Relaxed crystal structures

YZr3N (Pm-3m), relaxed in r2SCAN:
{"group": "Pm-3m", "cell": {"a": 4.643}, "sites": [["Y", "1a", 0, 0, 0], ["Zr", "3c", 0, 0.5, 0.5], ["N", "1b", 0.5, 0.5, 0.5]]}

ScHf3N (Pm-3m), relaxed in r2SCAN:
{"group": "Pm-3m", "cell": {"a": 4.511}, "sites": [["Sc", "1a", 0, 0, 0], ["Hf", "3c", 0, 0.5, 0.5], ["N", "1b", 0.5, 0.5, 0.5]]}

ScTi3N (Pm-3m), relaxed in r2SCAN:
{"group": "Pm-3m", "cell": {"a": 4.251}, "sites": [["Sc", "1a", 0, 0, 0], ["Ti", "3c", 0, 0.5, 0.5], ["N", "1b", 0.5, 0.5, 0.5]]}

ScTi3N (Pm-3m), no spin, relaxed in r2SCAN:
{"group": "Pm-3m", "cell": {"a": 4.24}, "sites": [["Sc", "1a", 0, 0, 0], ["Ti", "3c", 0, 0.5, 0.5], ["N", "1b", 0.5, 0.5, 0.5]]}

YHf3N (Pm-3m), relaxed in r2SCAN:
{"group": "Pm-3m", "cell": {"a": 4.591}, "sites": [["Y", "1a", 0, 0, 0], ["Hf", "3c", 0, 0.5, 0.5], ["N", "1b", 0.5, 0.5, 0.5]]}

YTh3N (Pm-3m), relaxed in r2SCAN:
{"group": "Pm-3m", "cell": {"a": 5.093}, "sites": [["Y", "1a", 0, 0, 0], ["Th", "3c", 0, 0.5, 0.5], ["N", "1b", 0.5, 0.5, 0.5]]}

Th3ScN (Pm-3m), relaxed in r2SCAN:
{"group": "Pm-3m", "cell": {"a": 5.038}, "sites": [["Sc", "1a", 0, 0, 0], ["Th", "3c", 0, 0.5, 0.5], ["N", "1b", 0.5, 0.5, 0.5]]}

Zr4N (Pm-3m), no spin, relaxed in r2SCAN:
{"group": "Pm-3m", "cell": {"a": 4.562}, "sites": [["Zr", "1a", 0, 0, 0], ["Zr", "3c", 0, 0.5, 0.5], ["N", "1b", 0.5, 0.5, 0.5]]}
